Relaxed structures from a DFT study of the Σ29 (423)[11-2] symmetric tilt grain boundary in bcc W

They can include metastable forms and reference structures, such as a clean host or a free molecule. Learned potentials proposed many of the starting structures, and made any amorphous part.

One form of the boundary (W86), relaxed in r2SCAN:
86
Lattice="7.7624 0 0 1.2937 6.967 0 0 0 25.8447" pbc="T T T"
W 5.632 1.472 0.313
W 4.332 3.875 0.577
W 3.025 6.267 0.858
W 0.436 1.714 1.174
W 6.92 4.117 1.486
W 5.637 6.522 1.758
W 3.032 1.955 2.001
W 1.714 4.356 2.353
W 8.209 6.739 2.689
W 5.648 2.193 2.965
W 4.353 4.592 3.202
W 3.017 6.954 3.417
W 8.154 2.438 3.859
W 6.943 4.854 4.187
W 4.353 0.294 4.365
W 3.013 2.704 4.509
W 1.659 5.009 5.208
W 6.895 0.497 5.471
W 5.711 2.915 5.699
W 1.787 0.636 5.846
W 4.339 5.238 5.784
W 3.335 2.61 7.021
W 4.615 0.217 7.072
W 7.237 4.839 7.119
W 0.687 2.491 7.475
W 3.435 6.911 8.176
W 4.725 4.525 8.295
W 6.01 2.14 8.425
W 8.59 6.721 8.654
W 2.082 4.349 9.027
W 3.421 1.919 9.486
W 6.053 6.471 9.682
W 7.321 4.074 9.909
W 0.811 1.683 10.244
W 3.425 6.209 10.631
W 4.743 3.823 10.88
W 6.035 1.419 11.119
W 8.603 5.987 11.423
W 2.12 3.584 11.736
W 3.434 1.175 12.056
W 6.034 5.74 12.316
W 7.324 3.34 12.611
W 0.842 0.935 12.918
W 3.424 5.495 13.235
W 4.724 3.092 13.5
W 6.031 0.7 13.781
W 8.62 5.253 14.097
W 2.136 2.85 14.408
W 3.419 0.445 14.681
W 6.024 5.012 14.923
W 7.343 2.611 15.275
W 0.847 0.228 15.611
W 3.408 4.774 15.887
W 4.703 2.375 16.124
W 6.039 0.013 16.339
W 0.902 4.529 16.781
W 2.113 2.113 17.11
W 4.703 6.672 17.288
W 6.043 4.263 17.432
W 7.397 1.957 18.131
W 2.161 6.47 18.393
W 3.346 4.052 18.621
W 4.717 1.729 18.706
W 7.269 6.331 18.768
W 5.721 4.357 19.944
W 1.819 2.128 20.041
W 4.441 6.75 19.994
W 8.369 4.476 20.397
W 5.621 0.056 21.098
W 4.331 2.442 21.218
W 3.046 4.827 21.347
W 0.466 0.246 21.576
W 6.974 2.618 21.95
W 5.635 5.048 22.408
W 3.003 0.496 22.604
W 1.735 2.893 22.831
W 8.245 5.284 23.166
W 5.632 0.758 23.554
W 4.313 3.144 23.802
W 3.021 5.548 24.041
W 0.453 0.98 24.346
W 6.936 3.383 24.659
W 5.622 5.792 24.979
W 3.022 1.227 25.239
W 1.732 3.627 25.533
W 8.214 6.032 25.84

One form of the boundary (W86), relaxed in r2SCAN:
86
Lattice="7.7624 0 0 1.2937 6.967 0 0 0 25.8406" pbc="T T T"
W 4.076 2.005 0.001
W 2.786 4.416 0.308
W 1.489 6.815 0.572
W 6.65 2.246 0.845
W 5.357 4.662 1.168
W 2.779 0.092 1.486
W 1.5 2.489 1.762
W 7.956 4.893 2.008
W 5.343 0.337 2.349
W 4.058 2.733 2.679
W 2.801 5.14 2.965
W 0.194 0.582 3.183
W 6.641 2.968 3.416
W 5.328 5.406 3.877
W 2.786 0.819 4.224
W 1.502 3.218 4.402
W 7.959 5.612 4.533
W 5.263 1.102 5.091
W 3.998 3.504 5.466
W 7.916 1.268 5.74
W 2.727 5.879 5.653
W 6.609 3.621 5.85
W 7.604 6.391 6.926
W 1.237 4.036 7.016
W 2.541 1.702 7.051
W 4.962 6.293 7.386
W 6.265 4.049 8.218
W 7.535 1.649 8.287
W 2.429 6.212 8.432
W 3.66 3.748 8.714
W 4.926 1.348 8.986
W 7.601 5.926 9.477
W 1.144 3.514 9.695
W 2.411 1.104 9.894
W 4.952 5.7 10.261
W 6.262 3.261 10.643
W 7.588 0.886 10.86
W 2.415 5.443 11.121
W 3.691 3.031 11.416
W 4.968 0.637 11.719
W 7.569 5.206 12.046
W 1.113 2.795 12.315
W 2.405 0.399 12.608
W 4.98 4.962 12.922
W 6.27 2.551 13.229
W 7.567 0.152 13.492
W 2.406 4.721 13.765
W 3.699 2.305 14.088
W 6.277 6.875 14.406
W 7.556 4.478 14.683
W 1.1 2.074 14.928
W 3.713 6.63 15.27
W 4.998 4.234 15.599
W 6.255 1.827 15.886
W 8.862 6.385 16.104
W 2.415 3.999 16.337
W 3.728 1.561 16.797
W 6.27 6.148 17.144
W 7.554 3.749 17.322
W 1.097 1.355 17.453
W 3.793 5.865 18.011
W 5.059 3.463 18.386
W 6.33 1.088 18.573
W 1.14 5.699 18.661
W 2.447 3.346 18.771
W 1.452 0.576 19.847
W 7.819 2.931 19.936
W 6.515 5.265 19.972
W 4.094 0.674 20.306
W 2.791 2.918 21.139
W 1.521 5.318 21.207
W 6.627 0.755 21.353
W 5.396 3.219 21.635
W 4.13 5.619 21.906
W 1.455 1.041 22.397
W 7.912 3.453 22.615
W 6.645 5.863 22.815
W 4.104 1.267 23.181
W 2.794 3.706 23.563
W 1.468 6.08 23.781
W 6.641 1.524 24.041
W 5.365 3.935 24.336
W 4.089 6.33 24.64
W 1.487 1.761 24.967
W 7.943 4.172 25.236
W 6.651 6.568 25.528

One form of the boundary (W172), relaxed in r2SCAN:
172
Lattice="15.5248 0 0 1.2937 6.967 0 0 0 25.8407" pbc="T T T"
W 14.661 5.909 0.026
W 4.277 1.354 0.196
W 12.091 1.349 0.355
W 2.993 3.753 0.512
W 10.806 3.765 0.674
W 1.712 6.158 0.859
W 9.498 6.17 0.907
W 6.888 1.607 1.109
W 14.653 1.58 1.194
W 5.57 3.991 1.361
W 13.368 3.996 1.53
W 4.271 6.401 1.688
W 12.096 6.407 1.844
W 1.706 1.833 2.017
W 9.515 1.853 2.111
W 15.94 4.23 2.335
W 8.208 4.259 2.306
W 6.875 6.648 2.496
W 14.641 6.637 2.714
W 4.262 2.08 2.848
W 12.084 2.058 3.065
W 2.989 4.454 3.203
W 10.823 4.491 3.329
W 1.716 6.868 3.533
W 9.537 6.898 3.516
W 6.909 2.318 3.698
W 14.651 2.271 3.797
W 5.575 4.671 3.889
W 13.324 4.722 4.24
W 2.946 0.159 4.361
W 10.816 0.166 4.572
W 1.741 2.54 4.696
W 9.519 2.627 4.749
W 8.207 5.013 4.854
W 15.934 4.964 4.909
W 5.557 0.433 4.972
W 13.301 0.324 5.594
W 4.222 2.715 5.689
W 12.065 2.777 5.849
W 3.021 5.171 5.933
W 10.871 5.21 6.12
W 0.459 0.572 6.184
W 8.282 0.607 6.164
W 6.892 2.939 6.241
W 14.719 2.918 6.282
W 5.64 5.301 6.298
W 5.941 0.285 7.442
W 9.8 2.499 7.532
W 2.072 2.557 7.528
W 8.51 4.859 7.48
W 16.279 4.904 7.476
W 11.134 0.16 7.565
W 3.29 0.216 7.83
W 13.667 4.774 7.961
W 15.112 2.241 8.647
W 6.054 4.608 8.595
W 7.324 2.215 8.701
W 2.132 6.827 8.777
W 9.932 6.798 8.783
W 11.203 4.431 8.907
W 3.451 4.433 9.004
W 12.5 2.035 9.131
W 4.688 2.059 9.399
W 15.046 6.631 9.533
W 7.327 6.588 9.88
W 0.866 4.21 9.982
W 8.66 4.169 10.049
W 9.965 1.772 10.18
W 2.169 1.796 10.26
W 12.531 6.352 10.408
W 4.703 6.363 10.598
W 13.784 3.959 10.745
W 6.025 3.912 11.021
W 15.1 1.531 11.14
W 7.349 1.524 11.241
W 2.166 6.109 11.433
W 9.96 6.089 11.413
W 11.258 3.691 11.627
W 3.432 3.706 11.766
W 12.524 1.296 11.927
W 4.716 1.295 12.1
W 15.097 5.866 12.259
W 7.322 5.844 12.415
W 8.648 3.442 12.629
W 0.871 3.462 12.61
W 9.956 1.045 12.831
W 2.157 1.058 12.946
W 12.541 5.613 13.117
W 4.728 5.618 13.275
W 13.825 3.214 13.433
W 6.013 3.202 13.594
W 7.321 0.797 13.827
W 15.107 0.809 13.779
W 9.931 5.36 14.03
W 2.166 5.387 14.114
W 11.249 2.976 14.281
W 3.451 2.971 14.451
W 12.547 0.566 14.608
W 4.722 0.56 14.764
W 15.112 5.134 14.938
W 7.303 5.114 15.032
W 8.611 2.708 15.226
W 0.878 2.737 15.256
W 9.944 0.319 15.416
W 2.177 0.33 15.635
W 12.556 4.887 15.768
W 4.735 4.909 15.986
W 13.83 2.513 16.123
W 5.996 2.476 16.25
W 7.282 0.069 16.436
W 15.103 0.099 16.453
W 9.91 4.649 16.618
W 2.168 4.696 16.717
W 11.243 2.296 16.809
W 3.495 2.245 17.16
W 13.873 6.808 17.282
W 6.002 6.801 17.492
W 15.077 4.427 17.617
W 7.3 4.34 17.67
W 0.885 2.003 17.83
W 8.611 1.954 17.774
W 11.262 6.534 17.892
W 3.517 6.643 18.514
W 12.596 4.252 18.609
W 4.754 4.19 18.769
W 13.798 1.796 18.853
W 5.947 1.756 19.041
W 8.536 6.36 19.084
W 16.36 6.395 19.104
W 11.179 1.666 19.218
W 2.1 4.049 19.202
W 9.926 4.028 19.161
W 0.54 2.063 20.396
W 8.309 2.108 20.4
W 14.746 4.41 20.448
W 10.877 6.682 20.362
W 7.019 4.468 20.452
W 5.685 6.807 20.485
W 13.529 6.751 20.75
W 3.152 2.193 20.881
W 10.765 2.359 21.515
W 1.707 4.726 21.567
W 9.495 4.752 21.622
W 14.686 0.14 21.698
W 6.887 0.169 21.704
W 5.615 2.536 21.828
W 13.367 2.534 21.924
W 4.319 4.932 22.052
W 12.13 4.908 22.319
W 1.773 0.336 22.453
W 9.492 0.379 22.801
W 15.952 2.757 22.903
W 8.158 2.798 22.97
W 6.854 5.195 23.1
W 14.649 5.171 23.18
W 4.288 0.615 23.328
W 12.116 0.604 23.518
W 3.034 3.008 23.665
W 10.793 3.055 23.942
W 1.718 5.436 24.06
W 9.47 5.443 24.161
W 6.859 0.878 24.333
W 14.653 0.858 24.353
W 5.561 3.276 24.547
W 13.387 3.261 24.686
W 4.295 5.671 24.847
W 12.103 5.672 25.021
W 1.721 1.101 25.179
W 9.497 1.123 25.336
W 8.171 3.525 25.549
W 15.947 3.505 25.531
W 6.863 5.922 25.751

One form of the boundary (W86), relaxed in r2SCAN:
86
Lattice="7.7624 0 0 1.2937 6.967 0 0 0 25.8308" pbc="T T T"
W 3.824 2.331 0.252
W 2.536 4.745 0.583
W 7.715 0.159 0.863
W 6.431 2.582 1.124
W 5.115 4.957 1.455
W 2.54 0.418 1.749
W 1.269 2.848 2.05
W 5.086 0.654 2.502
W 7.688 5.233 2.481
W 3.807 3.06 2.916
W 2.537 5.502 3.279
W 7.863 0.929 3.429
W 6.318 3.068 3.728
W 5.006 5.668 4.132
W 2.809 1.202 4.622
W 1.414 3.571 4.675
W 5.818 0.092 4.899
W 6.842 4.498 5.723
W 7.788 1.82 5.989
W 2.55 6.415 5.951
W 3.906 4.127 6.173
W 5.188 1.858 6.726
W 7.87 6.349 7.238
W 1.371 3.903 7.373
W 2.633 1.514 7.504
W 5.186 6.103 7.718
W 6.507 3.679 8.251
W 7.834 1.279 8.568
W 2.689 5.834 8.744
W 3.931 3.456 9.035
W 5.196 1.035 9.365
W 7.814 5.592 9.729
W 1.363 3.197 9.977
W 2.651 0.795 10.21
W 5.218 5.365 10.521
W 6.507 2.952 10.851
W 7.818 0.555 11.152
W 2.644 5.121 11.413
W 3.93 2.714 11.714
W 5.223 0.318 12.015
W 7.809 4.872 12.323
W 1.345 2.467 12.627
W 2.639 0.081 12.871
W 5.233 4.636 13.167
W 6.52 2.222 13.499
W 1.342 6.808 13.779
W 2.625 4.385 14.04
W 3.941 2.01 14.37
W 6.517 6.549 14.664
W 7.787 4.119 14.965
W 1.368 1.734 15.397
W 3.97 6.313 15.418
W 5.249 3.907 15.832
W 6.519 1.465 16.194
W 1.193 6.038 16.344
W 2.738 3.899 16.643
W 4.05 1.299 17.048
W 6.247 5.765 17.538
W 7.642 3.396 17.591
W 3.238 6.875 17.814
W 2.214 2.469 18.638
W 6.506 0.552 18.867
W 1.269 5.147 18.905
W 5.151 2.84 19.089
W 3.868 5.109 19.642
W 1.186 0.618 20.154
W 7.686 3.064 20.289
W 6.423 5.453 20.419
W 3.87 0.864 20.633
W 2.55 3.288 21.166
W 1.223 5.688 21.484
W 6.367 1.133 21.66
W 5.125 3.511 21.951
W 3.86 5.932 22.28
W 1.243 1.375 22.645
W 7.693 3.77 22.892
W 6.405 6.172 23.125
W 3.838 1.602 23.437
W 2.55 4.015 23.766
W 1.238 6.412 24.068
W 6.412 1.846 24.328
W 5.126 4.253 24.63
W 3.833 6.649 24.93
W 1.247 2.095 25.238
W 7.711 4.5 25.543
W 6.417 6.886 25.786

The cleaved cell (W86, net moment 0.9 μB), relaxed in r2SCAN:
86
Lattice="7.7624 0 0 1.2937 6.967 0 0 0 38.8447" pbc="T T F"
W 3.437 2.53 7.044
W 4.688 0.155 7.289
W 7.282 4.721 7.549
W 0.847 2.34 7.789
W 3.424 6.93 8.072
W 4.709 4.529 8.288
W 5.998 2.147 8.526
W 8.591 6.729 8.788
W 2.117 4.357 9.044
W 3.416 1.919 9.451
W 6.005 6.491 9.733
W 7.294 4.09 10.005
W 0.823 1.693 10.3
W 3.406 6.245 10.601
W 4.704 3.848 10.898
W 6.008 1.446 11.187
W 8.595 6.009 11.478
W 2.116 3.598 11.777
W 3.413 1.192 12.102
W 6.006 5.759 12.38
W 7.307 3.354 12.682
W 0.832 0.948 12.977
W 3.408 5.51 13.269
W 4.706 3.106 13.547
W 6.015 0.714 13.836
W 8.606 5.267 14.146
W 2.123 2.871 14.454
W 3.405 0.466 14.722
W 6.007 5.034 14.967
W 7.328 2.631 15.325
W 0.833 0.247 15.653
W 3.392 4.797 15.927
W 4.692 2.396 16.167
W 6.023 0.032 16.384
W 0.886 4.545 16.819
W 2.102 2.133 17.151
W 4.684 6.699 17.329
W 6.02 4.29 17.481
W 7.393 1.974 18.187
W 2.153 6.486 18.444
W 3.341 4.063 18.667
W 4.707 1.734 18.751
W 7.262 6.328 18.807
W 5.728 4.338 19.992
W 4.449 6.742 20.037
W 1.824 2.125 20.083
W 8.37 4.478 20.446
W 5.634 0.051 21.138
W 4.341 2.437 21.264
W 3.055 4.824 21.397
W 0.48 0.248 21.632
W 6.983 2.619 22.007
W 5.645 5.049 22.457
W 3.016 0.495 22.656
W 1.746 2.897 22.883
W 8.254 5.289 23.215
W 5.639 0.756 23.596
W 4.318 3.145 23.848
W 3.032 5.55 24.091
W 0.462 0.98 24.389
W 6.942 3.377 24.7
W 5.63 5.789 25.021
W 3.028 1.226 25.289
W 1.738 3.618 25.571
W 8.222 6.027 25.871
W 5.634 1.472 26.181
W 4.329 3.869 26.458
W 3.032 6.269 26.738
W 0.448 1.713 27.069
W 6.923 4.121 27.368
W 5.625 6.524 27.657
W 3.033 1.964 27.947
W 1.735 4.36 28.241
W 8.205 6.772 28.545
W 5.621 2.205 28.84
W 4.332 4.606 29.111
W 1.742 0.033 29.392
W 8.206 2.471 29.796
W 6.919 4.845 30.053
W 4.325 0.263 30.317
W 3.037 2.644 30.556
W 1.753 5.046 30.774
W 6.936 0.459 31.054
W 5.609 2.84 31.298
W 4.307 5.243 31.557
W 1.76 0.648 31.801
